Relaxed structures from a DFT study of interstitial Fe in SiC (P63mc); 4H polytype

They can include metastable forms, forms that only their symmetry keeps from distorting, and reference structures, such as a clean host or a free molecule. Many lattices were held, and may come from another functional. Learned potentials proposed many of the starting structures, and made any amorphous part.

A supercell with the defect (80 C, 1 Fe and 80 Si atoms, charge -1, net moment 1 μB), relaxed in HSE06:
161
Lattice="-6.1558 10.6622 0 7.6948 -2.6655 -10.0772 -12.3116 -5.3311 0" pbc="T T T"
Si -4.614 -7.954 -10.076
Si -6.155 -5.33 -10.072
Si -3.079 -5.328 -10.073
Si -7.693 -2.669 -10.074
Si 4.63 -2.671 -10.074
Si -6.148 -0.001 -10.072
Si -7.706 2.659 -10.072
Si -3.087 5.329 -10.074
Fe 1.525 6.229 -8.793
C -6.16 -5.309 -8.183
C -3.07 -5.303 -8.185
C -7.686 -2.668 -8.185
C -4.613 -2.66 -8.187
C -1.534 -2.656 -8.191
C 1.539 -2.664 -8.191
C 4.606 -2.658 -8.188
C -9.15 -0.073 -8.165
C -6.137 -0.002 -8.183
C -3.072 -0.003 -8.189
C 0.004 -0.001 -8.191
C 3.083 0 -8.188
C 1.542 2.644 -8.189
C -7.685 2.673 -8.186
C -4.618 2.665 -8.187
C -1.549 2.652 -8.188
C -0.078 5.239 -8.186
C -6.161 5.334 -8.188
C -3.095 5.328 -8.186
C -10.768 2.807 -8.138
Si 0 -3.552 -7.564
Si -6.158 -3.547 -7.558
Si -3.072 -3.54 -7.562
Si -7.68 -0.893 -7.552
Si -4.609 -0.888 -7.558
Si -1.533 -0.884 -7.563
Si 1.543 -0.887 -7.564
Si 4.621 -0.884 -7.559
Si -6.156 1.773 -7.558
Si -3.081 1.771 -7.56
Si -0.003 1.777 -7.564
Si 3.085 1.776 -7.561
Si -7.703 4.449 -7.559
Si -4.626 4.443 -7.56
Si -1.556 4.429 -7.558
Si -3.079 7.104 -7.563
Si -4.614 -6.176 -7.544
Si -9.221 1.806 -7.534
Si 1.544 4.392 -7.502
Si -0.011 7.155 -7.529
C -7.694 -6.218 -5.661
C -9.234 -3.552 -5.662
C -6.158 -3.551 -5.66
C -3.08 -3.549 -5.668
C -7.681 -0.895 -5.651
C -4.613 -0.888 -5.662
C -1.538 -0.886 -5.669
C 1.54 -0.888 -5.669
C -6.158 1.776 -5.659
C -3.082 1.774 -5.664
C -0.002 1.78 -5.666
C -7.701 4.444 -5.662
C -4.625 4.441 -5.664
C -1.557 4.434 -5.657
C -6.158 7.108 -5.671
C -3.078 7.105 -5.668
C -10.774 -0.893 -5.631
C -12.319 1.778 -5.647
C -9.231 1.779 -5.648
C -10.776 4.466 -5.648
Si -4.614 7.995 -5.05
Si -6.157 -5.324 -5.033
Si -10.773 -2.669 -5.03
Si -7.693 -2.664 -5.035
Si -4.618 -2.664 -5.042
Si -1.541 -2.664 -5.05
Si -9.225 -0.001 -5.042
Si -6.152 -0.001 -5.035
Si -3.076 0.001 -5.043
Si 0.001 0.005 -5.047
Si 3.079 0.002 -5.044
Si -10.774 2.676 -5.048
Si -7.695 2.668 -5.035
Si -4.619 2.665 -5.04
Si -1.543 2.666 -5.04
Si -9.237 5.339 -5.037
Si -6.16 5.332 -5.046
Si -3.083 5.329 -5.04
Si -0.011 5.328 -5.043
Si -1.542 7.998 -5.036
C -9.234 -5.33 -3.155
C -4.62 -2.666 -3.153
C -3.077 0.001 -3.156
C 0.001 0.003 -3.165
C -10.773 2.667 -3.152
C -1.539 2.664 -3.15
C -6.156 5.329 -3.16
C -3.079 5.33 -3.151
C -7.7 7.993 -3.171
C -4.612 7.993 -3.17
C -10.773 -2.668 -3.145
C -7.697 -2.667 -3.145
C -12.315 -0.001 -3.148
C -9.231 0 -3.147
C -6.152 0.001 -3.145
C -13.851 2.666 -3.15
C -7.692 2.667 -3.146
C -4.615 2.666 -3.149
C -12.316 5.333 -3.143
C -9.235 5.332 -3.15
Si -10.772 -4.445 -2.521
Si -7.698 -4.443 -2.514
Si -12.312 -1.778 -2.518
Si -9.234 -1.776 -2.517
Si -6.156 -1.777 -2.518
Si -3.079 -1.775 -2.532
Si -13.852 0.889 -2.518
Si -10.773 0.889 -2.524
Si -7.692 0.89 -2.519
Si -4.612 0.889 -2.516
Si -1.536 0.887 -2.522
Si -15.389 3.556 -2.529
Si -12.311 3.554 -2.519
Si -9.234 3.555 -2.52
Si -6.153 3.557 -2.519
Si -3.075 3.555 -2.518
Si -10.773 6.221 -2.518
Si -7.693 6.217 -2.529
Si -4.618 6.219 -2.527
Si -6.156 8.882 -2.541
C -6.161 8.842 -0.725
C -10.764 -4.433 -0.631
C -12.31 -1.776 -0.622
C -9.234 -1.774 -0.622
C -6.162 -1.778 -0.623
C -13.848 0.889 -0.622
C -10.771 0.888 -0.625
C -7.69 0.89 -0.624
C -4.61 0.888 -0.621
C -1.542 0.897 -0.631
C -9.233 3.549 -0.625
C -15.364 3.561 -0.637
C -12.305 3.554 -0.623
C -6.151 3.556 -0.624
C -3.073 3.553 -0.623
C -13.855 6.218 -0.618
C -10.774 6.219 -0.622
C -7.7 6.196 -0.642
C -4.609 6.204 -0.637
C -9.26 8.892 -0.642
Si -7.756 7.972 -0.05
Si -7.7 -2.667 0
Si -12.312 -0.001 0
Si -9.232 0.002 -0.003
Si -6.152 0 -0.003
Si -16.874 2.65 -0.036
Si -10.77 2.663 -0.002
Si -7.69 2.667 -0.003
Si -4.613 2.665 -0.001
Si -12.315 5.33 0
Si -9.236 5.325 0
Si -6.155 5.338 -0.001
